Relaxed structures: P21/m HfS3(001) on Fm-3m KF(100)

3 cells of HfS3(001) on 4 of KF(100), with [100] along [001]; the film is strained by +3.5% and −2.0% in the plane and +0.3% along its normal. The learned potential PET-MAD placed the film on the substrate, for up to three pairs of terminations. DFT then relaxed up to 6 Å on each side of the interface, with the rest of the substrate held and the rest of the film rigid, and the same atoms of each slab alone.

The interface (28 F, 18 Hf, 28 K and 54 S atoms), relaxed in r2SCAN+rVV10:
128
Lattice="3.7311 3.7311 0 -7.4622 7.4622 0 0 0 56" pbc="T T F"
K 0 0 6.629
K -3.731 3.731 6.629
K 0 3.731 6.629
K -3.731 7.462 6.629
F 1.865 1.864 6.651
F -1.866 5.595 6.651
F 1.865 5.595 6.651
F -1.866 9.326 6.651
F 0.004 0.005 9.262
K -1.857 1.873 9.275
F -3.728 3.736 9.262
F 0.004 3.736 9.262
K -5.588 5.604 9.275
K -1.857 5.604 9.275
F -3.728 7.468 9.262
K -5.588 9.335 9.275
K 0 0 11.919
F -1.866 1.866 11.919
F 1.866 1.866 11.919
K -3.731 3.731 11.919
K 0 3.731 11.919
F -5.597 5.597 11.919
F -1.866 5.597 11.919
K -3.731 7.462 11.919
F 0 0 14.557
K -1.866 1.866 14.557
K 1.866 1.866 14.557
F -3.731 3.731 14.557
F 0 3.731 14.557
K -5.597 5.597 14.557
K -1.866 5.597 14.557
F -3.731 7.462 14.557
K 0 0 17.195
F -1.866 1.866 17.195
F 1.866 1.866 17.195
K -3.731 3.731 17.195
K 0 3.731 17.195
F -5.597 5.597 17.195
F -1.866 5.597 17.195
K -3.731 7.462 17.195
K 1.863 1.865 19.843
F -3.73 7.457 19.813
K -1.863 9.322 19.82
F 0.001 3.726 19.863
K -1.861 5.585 19.852
K 1.866 5.592 19.858
F 0.001 7.455 19.865
F -3.731 11.19 19.856
K -3.733 7.456 22.399
F -1.868 9.322 22.41
K 0.001 3.723 22.506
F -1.873 5.595 22.487
F 1.866 5.589 22.476
K -0.008 7.461 22.524
F -5.592 9.315 22.471
K -3.726 11.18 22.504
S 0.579 1.667 25.59
S 2.049 3.139 25.59
S -1.91 4.154 25.591
S -0.439 5.627 25.591
S -4.399 6.638 25.601
S -2.922 8.116 25.601
Hf 0.07 3.647 27.167
Hf -2.415 6.132 27.171
Hf -4.907 8.624 27.17
S 1.935 5.511 28.016
S -0.552 7.998 28.017
S -3.041 10.487 28.017
S 1.313 2.404 29.032
S -1.172 4.889 29.032
S -3.661 7.378 29.03
Hf 3.179 4.267 29.879
Hf 0.692 6.754 29.879
Hf -1.795 9.241 29.879
S -1.051 2.517 31.444
S -3.538 5.004 31.444
S -6.026 7.492 31.444
S 1.196 4.789 31.461
S -1.291 7.277 31.461
S -3.779 9.764 31.461
S -0.291 0.801 34.542
S 1.185 2.266 34.521
S -2.779 3.288 34.542
S -1.302 4.753 34.521
S -5.266 5.776 34.542
S -3.79 7.24 34.521
Hf -0.789 2.784 36.106
Hf -3.276 5.271 36.106
Hf -5.764 7.759 36.106
S 1.075 4.651 36.96
S -1.412 7.138 36.96
S -3.899 9.626 36.96
S 0.454 1.541 37.968
S -2.033 4.028 37.968
S -4.521 6.515 37.968
Hf 2.316 3.404 38.824
Hf -0.171 5.891 38.824
Hf -2.658 8.378 38.824
S 0.333 3.926 40.405
S 1.817 5.385 40.389
S -2.154 6.413 40.405
S -0.67 7.872 40.389
S -4.641 8.901 40.405
S -3.157 10.36 40.389
S 0.322 1.403 43.466
S 2.577 3.669 43.486
S -2.165 3.89 43.466
S 0.09 6.156 43.486
S -4.653 6.378 43.466
S -2.398 8.644 43.486
Hf -1.652 1.921 45.05
Hf -4.139 4.408 45.05
Hf -6.627 6.896 45.05
S 0.215 3.787 45.896
S -2.272 6.274 45.896
S -4.759 8.761 45.896
S -0.407 0.68 46.905
S -2.894 3.167 46.905
S -5.382 5.655 46.905
Hf 1.456 2.542 47.755
Hf -1.031 5.029 47.755
Hf -3.519 7.516 47.755
S -0.522 3.052 49.335
S 0.951 4.524 49.325
S -3.009 5.539 49.335
S -1.537 7.011 49.325
S -5.496 8.027 49.335
S -4.024 9.498 49.325

The strained slab of P21/m HfS3(001) alone (18 Hf and 54 S atoms), relaxed in r2SCAN+rVV10:
72
Lattice="3.7311 3.7311 0 -7.4622 7.4622 0 0 0 38.4" pbc="T T F"
S 0.577 1.664 7.329
S 2.049 3.138 7.339
S -1.911 4.152 7.33
S -0.439 5.626 7.339
S -4.397 6.639 7.33
S -2.926 8.113 7.339
Hf 0.067 3.642 8.909
Hf -2.42 6.13 8.909
Hf -4.908 8.617 8.909
S 1.936 5.51 9.76
S -0.551 7.997 9.76
S -3.039 10.484 9.76
S 1.314 2.399 10.767
S -1.173 4.886 10.768
S -3.661 7.374 10.767
Hf 3.178 4.262 11.615
Hf 0.69 6.749 11.615
Hf -1.797 9.237 11.615
S -1.052 2.512 13.18
S 1.194 4.784 13.196
S -3.54 5 13.18
S -1.293 7.272 13.196
S -6.027 7.487 13.18
S -3.78 9.759 13.196
S -0.293 0.796 16.277
S 1.183 2.261 16.257
S -2.78 3.284 16.277
S -1.304 4.748 16.257
S -5.268 5.771 16.277
S -3.792 7.236 16.257
Hf -0.791 2.779 17.841
Hf -3.278 5.267 17.841
Hf -5.766 7.754 17.841
S 1.074 4.646 18.695
S -1.414 7.133 18.695
S -3.901 9.621 18.695
S 0.452 1.536 19.703
S -2.035 4.023 19.703
S -4.522 6.511 19.703
Hf 2.315 3.399 20.559
Hf -0.173 5.886 20.559
Hf -2.66 8.374 20.559
S 0.332 3.921 22.141
S 1.816 5.38 22.124
S -2.156 6.409 22.141
S -0.672 7.868 22.124
S -4.643 8.896 22.141
S -3.159 10.355 22.124
S 0.32 1.398 25.201
S 2.575 3.664 25.222
S -2.167 3.885 25.201
S 0.088 6.152 25.222
S -4.655 6.373 25.201
S -2.4 8.639 25.222
Hf -1.654 1.916 26.785
Hf -4.141 4.404 26.785
Hf -6.629 6.891 26.785
S 0.214 3.782 27.631
S -2.274 6.269 27.631
S -4.761 8.757 27.631
S -0.409 0.675 28.64
S -2.896 3.163 28.64
S -5.383 5.65 28.64
Hf 1.454 2.537 29.491
Hf -1.033 5.024 29.491
Hf -3.52 7.512 29.491
S -0.523 3.047 31.071
S 0.949 4.519 31.061
S -3.011 5.535 31.071
S -1.538 7.006 31.061
S -5.498 8.022 31.071
S -4.026 9.494 31.061
